Relaxed structures from a DFT study of these cases:
- H2O adsorbed on a full inhibitor layer of (diethylamino)trimethylsilane (bound by SiMe3(NEt2) + H* → SiC3H9* + C4H11N; 2.5 per nm²) on amorphous HfO2 with 6.7 OH per nm²
- the reaction C3H9OSi* + H2O → C3H10OSi + OH* at a full inhibitor layer of (diethylamino)trimethylsilane (bound by SiMe3(NEt2) + H* → SiC3H9* + C4H11N; 2.5 per nm²) on amorphous HfO2 with 6.7 OH per nm²
- the reaction C3H9Si* + H2O → C3H10OSi + H* at a full inhibitor layer of (diethylamino)trimethylsilane (bound by SiMe3(NEt2) + H* → SiC3H9* + C4H11N; 2.5 per nm²) on amorphous HfO2 with 6.7 OH per nm²

They can include metastable forms and reference structures, such as a clean host or a free molecule. Learned potentials proposed many of the starting structures, and made any amorphous part.

A slab (C9H40Hf28O64Si3), relaxed in r2SCAN+rVV10 with the first 49 atoms held:
144
Lattice="11.0452 0 0 -0.3012 10.8186 0 0 0 32.5" pbc="T T F"
H 3.936 6.808 6
O 4.147 7.473 6.655
H 0.503 1.544 7.021
H 2.618 3.776 7.005
O 1.034 0.885 7.479
O 1.971 3.436 7.627
H 6.892 8.544 7.691
O 1.544 9.102 7.869
O 9.528 8.735 8.066
Hf 3.057 7.979 8.209
H 4.377 10.627 8.22
O 2.018 6.307 8.3
O 4.565 9.685 8.312
O 6.901 8.257 8.61
Hf -0.088 9.996 8.559
O 10.165 4.413 8.75
Hf 2.333 1.742 8.914
O 4.261 1.958 8.916
Hf 1.026 4.792 8.981
H 6.879 6.044 8.958
O 9.872 0.572 9.287
O 6.962 5.309 9.578
O 7.571 2.533 9.751
Hf 8.725 8.243 9.782
O 1.72 0.124 9.932
Hf 5.617 9.168 10.042
O 1.548 3.061 10.13
Hf 8.717 4.309 10.109
O 3.958 7.954 10.117
Hf 5.618 2.347 10.356
O 9.403 6.454 10.389
O 10.53 9.066 10.431
O 5.564 0.263 10.567
Hf 8.797 1.012 10.78
O 7.66 9.826 10.836
O 0.983 5.385 10.872
O 5.046 4.194 10.951
O 6.887 7.56 10.973
O 9.74 2.813 11.216
Hf 6.206 5.764 11.69
O 1.466 8.172 11.661
Hf 0.733 10.249 11.7
Hf -0.152 6.857 11.828
Hf 0.517 3.438 11.92
O 7.726 4.499 11.956
O 4.279 2.079 12.061
O 6.846 1.814 12.203
Hf 3.387 7.977 12.179
O 5.192 9.052 12.168
O 9.962 0.179 12.264
O 0.992 1.487 12.338
O 4.175 6.121 12.341
Hf 5.186 0.305 12.644
O 10.283 5.048 12.592
O 2.791 10.188 12.568
Hf 4.035 3.97 12.784
O 9.406 8.113 12.785
Hf 7.381 8.68 12.763
O 2.079 3.954 13.146
O 6.784 6.868 13.497
O 6.705 10.455 13.494
Hf 7.484 3.145 13.584
O 5.797 4.31 13.571
O 0.445 9.917 13.731
O 0.376 6.892 13.917
Hf 10.782 1.071 13.984
O -0.078 3.162 14.189
O 2.982 8.103 14.247
O 8.85 1.733 14.297
O 4.483 0.052 14.552
Hf 10.196 5.171 14.575
Hf 10.133 8.618 14.739
H 5.706 4.943 14.845
Hf 2.251 10.084 14.755
O 6.474 1.879 14.912
O 8.286 4.636 14.871
O 7.95 8.789 14.863
O 3.887 2.882 15.033
O 1.566 1.247 15.058
Hf 1.832 3.353 15.113
O 3.144 5.234 15.089
Hf 7.902 0.154 15.159
Hf 1.87 6.833 15.386
O 9.623 10.546 15.399
Hf 7.397 6.72 15.472
O 9.456 6.862 15.592
O 0.709 5.046 15.809
O 5.765 5.361 15.785
O 0.978 8.651 15.879
Hf 4.876 1.43 15.967
O 3.099 10.786 16.693
Hf 4.137 4.764 16.816
O 6.428 7.804 16.829
O 6.707 0.307 16.874
H 7.926 4.601 16.912
H 10.31 2.906 17.098
H 0.083 1.338 17.231
O 2.414 3.482 17.19
O 2.917 6.514 17.217
H 2.785 0.082 17.422
O 7.855 5.418 17.434
H 5.803 7.335 17.392
O 5.049 2.894 17.491
C 10.897 2.264 17.763
H 6.987 5.368 17.879
H 2.933 6.995 18.047
H 8.266 8.875 18.001
H 9.218 10.371 18.055
H 5.691 2.979 18.2
Si 1.377 3.116 18.429
O 5.062 5.456 18.505
C 8.387 9.83 18.516
Si 6.806 10.811 18.458
H 10.254 2.006 18.61
H 0.421 5.375 18.621
H 5.055 9.128 18.614
H 7.85 2.383 18.695
C 5.355 9.964 19.247
H 2.178 0.902 19.278
C 7.389 1.631 19.343
C 0.877 4.669 19.318
H 4.504 10.646 19.329
C 2.254 1.945 19.6
H 6.985 7.546 19.607
H 8.667 9.623 19.553
H 6.454 2.034 19.745
H 3.315 2.192 19.676
H 1.739 5.152 19.78
H 3.666 7.956 19.827
H 0.155 4.452 20.109
Si 5.153 5.933 20.07
H 8.055 1.498 20.2
H 7.626 6.038 20.242
H 5.583 9.589 20.247
C 6.807 6.756 20.34
C 3.767 7.117 20.518
H 1.824 1.995 20.604
H 2.8 6.616 20.595
H 5.819 3.747 21.06
H 4.06 3.93 21.068
C 5.005 4.46 21.211
H 6.872 7.198 21.338
H 3.971 7.555 21.5
H 5.044 4.78 22.256

A slab (C9H38Hf28O63Si3), relaxed in r2SCAN+rVV10 with the first 49 atoms held:
141
Lattice="11.0452 0 0 -0.3012 10.8186 0 0 0 32.5" pbc="T T F"
H 3.936 6.808 6
O 4.147 7.473 6.655
H 0.503 1.544 7.021
H 2.618 3.776 7.005
O 1.034 0.885 7.479
O 1.971 3.436 7.627
H 6.892 8.544 7.691
O 1.544 9.102 7.869
O 9.528 8.735 8.066
Hf 3.057 7.979 8.209
H 4.377 10.627 8.22
O 2.018 6.307 8.3
O 4.565 9.685 8.312
O 6.901 8.257 8.61
Hf -0.088 9.996 8.559
O 10.165 4.413 8.75
Hf 2.333 1.742 8.914
O 4.261 1.958 8.916
Hf 1.026 4.792 8.981
H 6.879 6.044 8.958
O 9.872 0.572 9.287
O 6.962 5.309 9.578
O 7.571 2.533 9.751
Hf 8.725 8.243 9.782
O 1.72 0.124 9.932
Hf 5.617 9.168 10.042
O 1.548 3.061 10.13
Hf 8.717 4.309 10.109
O 3.958 7.954 10.117
Hf 5.618 2.347 10.356
O 9.403 6.454 10.389
O 10.53 9.066 10.431
O 5.564 0.263 10.567
Hf 8.797 1.012 10.78
O 7.66 9.826 10.836
O 0.983 5.385 10.872
O 5.046 4.194 10.951
O 6.887 7.56 10.973
O 9.74 2.813 11.216
Hf 6.206 5.764 11.69
O 1.466 8.172 11.661
Hf 0.733 10.249 11.7
Hf -0.152 6.857 11.828
Hf 0.517 3.438 11.92
O 7.726 4.499 11.956
O 4.279 2.079 12.061
O 6.846 1.814 12.203
Hf 3.387 7.977 12.179
O 5.192 9.052 12.168
O 9.963 0.181 12.263
O 4.173 6.122 12.345
O 0.994 1.492 12.351
Hf 5.177 0.304 12.642
O 10.287 5.045 12.596
O 2.785 10.194 12.568
Hf 4.037 3.957 12.809
O 9.403 8.103 12.8
Hf 7.379 8.693 12.754
O 2.069 4.002 13.154
O 6.739 6.89 13.469
O 6.709 10.463 13.494
Hf 7.489 3.145 13.582
O 5.808 4.31 13.588
O 0.44 9.914 13.734
O 0.386 6.883 13.92
Hf 10.778 1.069 13.994
O -0.067 3.162 14.205
O 2.996 8.108 14.245
O 8.85 1.74 14.311
O 4.497 0.021 14.554
Hf 10.237 5.159 14.581
O 8.295 4.695 14.831
Hf 10.138 8.611 14.753
Hf 2.249 10.082 14.757
O 6.485 1.885 14.94
O 3.863 2.804 14.858
H 5.758 4.871 14.924
O 7.931 8.76 14.864
O 1.544 1.242 15.083
Hf 1.862 3.344 15.111
O 3.211 5.234 15.131
Hf 7.888 0.151 15.169
Hf 7.449 6.66 15.375
Hf 1.898 6.827 15.382
O 9.608 10.533 15.397
O 9.483 6.842 15.621
O 0.76 5.044 15.817
Hf 4.845 1.453 15.932
O 5.856 5.306 15.851
O 0.987 8.644 15.871
O 3.377 0.001 16.682
O 6.644 0.215 16.847
Hf 4.181 4.857 16.892
O 6.793 7.456 17.056
O 2.533 3.457 17.169
O 2.931 6.594 17.214
H -0.044 1.676 17.254
H 2.742 0.158 17.386
H 10.364 3.333 17.417
O 5.1 2.951 17.451
H 6.151 6.981 17.6
H 5.992 3.035 17.806
C 10.932 2.545 17.918
H 8.352 8.802 17.932
H 3.041 7.13 18.003
H 7.625 4.074 18.111
H 9.103 10.407 18.121
Si 6.653 10.557 18.421
Si 1.573 3.119 18.488
H 5.067 8.649 18.501
C 8.325 9.734 18.496
O 5.008 5.648 18.553
H 8.231 5.642 18.598
H 10.356 2.231 18.794
H 4.291 10.183 18.91
C 7.714 4.75 18.968
H 0.947 5.454 18.956
C 5.196 9.584 19.045
H 7.855 1.956 19.091
H 1.957 0.751 19.2
H 3.445 1.706 19.325
C 7.103 1.267 19.484
C 2.363 1.73 19.471
C 1.428 4.656 19.526
H 8.575 9.509 19.538
H 6.162 1.807 19.589
H 8.367 4.269 19.701
Si 6.091 5.312 19.739
H 2.409 5.015 19.851
H 6.972 7.597 20.117
H 5.297 9.365 20.11
H 4.815 3.26 20.373
H 0.831 4.466 20.422
H 7.422 0.985 20.492
H 2.18 1.856 20.541
C 6.51 6.829 20.74
C 5.322 4.066 20.905
H 5.628 7.257 21.221
H 4.572 4.57 21.522
H 7.222 6.562 21.527
H 6.056 3.617 21.577

A slab (C6H30Hf28O63Si2), relaxed in r2SCAN+rVV10 with the first 49 atoms held:
129
Lattice="11.0452 0 0 -0.3012 10.8186 0 0 0 32.5" pbc="T T F"
H 3.936 6.808 6
O 4.147 7.473 6.655
H 0.503 1.544 7.021
H 2.618 3.776 7.005
O 1.034 0.885 7.479
O 1.971 3.436 7.627
H 6.892 8.544 7.691
O 1.544 9.102 7.869
O 9.528 8.735 8.066
Hf 3.057 7.979 8.209
H 4.377 10.627 8.22
O 2.018 6.307 8.3
O 4.565 9.685 8.312
O 6.901 8.257 8.61
Hf -0.088 9.996 8.559
O 10.165 4.413 8.75
Hf 2.333 1.742 8.914
O 4.261 1.958 8.916
Hf 1.026 4.792 8.981
H 6.879 6.044 8.958
O 9.872 0.572 9.287
O 6.962 5.309 9.578
O 7.571 2.533 9.751
Hf 8.725 8.243 9.782
O 1.72 0.124 9.932
Hf 5.617 9.168 10.042
O 1.548 3.061 10.13
Hf 8.717 4.309 10.109
O 3.958 7.954 10.117
Hf 5.618 2.347 10.356
O 9.403 6.454 10.389
O 10.53 9.066 10.431
O 5.564 0.263 10.567
Hf 8.797 1.012 10.78
O 7.66 9.826 10.836
O 0.983 5.385 10.872
O 5.046 4.194 10.951
O 6.887 7.56 10.973
O 9.74 2.813 11.216
Hf 6.206 5.764 11.69
O 1.466 8.172 11.661
Hf 0.733 10.249 11.7
Hf -0.152 6.857 11.828
Hf 0.517 3.438 11.92
O 7.726 4.499 11.956
O 4.279 2.079 12.061
O 6.846 1.814 12.203
Hf 3.387 7.977 12.179
O 5.192 9.052 12.168
O 9.967 0.185 12.261
O 4.168 6.122 12.344
O 0.997 1.493 12.352
Hf 5.181 0.305 12.645
O 10.281 5.042 12.586
O 2.785 10.198 12.57
Hf 4.033 3.958 12.804
O 9.399 8.11 12.814
Hf 7.372 8.67 12.766
O 2.066 4.005 13.153
O 6.747 6.874 13.469
O 6.719 10.452 13.498
Hf 7.481 3.15 13.582
O 5.801 4.311 13.589
O 0.44 9.916 13.732
O 0.4 6.874 13.899
Hf 10.774 1.069 13.991
O -0.066 3.158 14.201
O 3.001 8.114 14.243
O 8.846 1.745 14.316
O 4.498 0.021 14.558
Hf 10.244 5.154 14.57
O 8.297 4.703 14.838
Hf 10.143 8.617 14.757
Hf 2.25 10.089 14.751
O 6.483 1.874 14.931
O 3.859 2.807 14.854
H 5.714 4.963 14.893
O 7.899 8.734 14.913
O 1.543 1.237 15.081
Hf 1.862 3.347 15.111
O 3.195 5.236 15.128
Hf 7.874 0.158 15.171
Hf 7.497 6.646 15.412
Hf 1.895 6.826 15.359
O 9.592 10.528 15.385
O 9.531 6.838 15.6
O 0.754 5.038 15.814
O 5.812 5.402 15.815
Hf 4.84 1.463 15.934
O 0.984 8.647 15.861
O 3.369 0.016 16.697
O 6.588 0.192 16.836
Hf 4.18 4.876 16.888
O 2.527 3.491 17.168
O 2.934 6.639 17.19
H 10.483 2.857 17.276
O 7.12 7.156 17.278
H 2.69 0.206 17.351
O 5.117 2.984 17.402
H 0.289 1.317 17.455
H 6.532 6.623 17.829
H 5.902 3.076 17.95
H 8.403 8.931 17.94
C 0.054 2.26 17.957
H 2.93 7.219 17.953
H 5.14 8.486 17.987
H 8.994 10.591 18.225
Si 6.522 10.469 18.399
Si 1.577 3.201 18.502
C 8.266 9.835 18.535
H 0.544 5.442 18.59
O 4.948 5.508 18.618
H 10.48 2.032 18.83
C 5.221 9.195 18.812
H 4.249 9.669 18.97
H 4.792 6.284 19.156
H 2.938 1.251 19.296
H 7.335 1.908 19.328
C 1.078 4.807 19.3
C 6.633 1.102 19.566
H 5.62 1.51 19.568
H 8.49 9.575 19.574
C 2.583 2.197 19.713
H 1.952 5.355 19.663
H 5.498 8.651 19.72
H 3.464 2.767 20.02
H 0.424 4.624 20.157
H 6.853 0.783 20.589
H 2.004 1.966 20.611
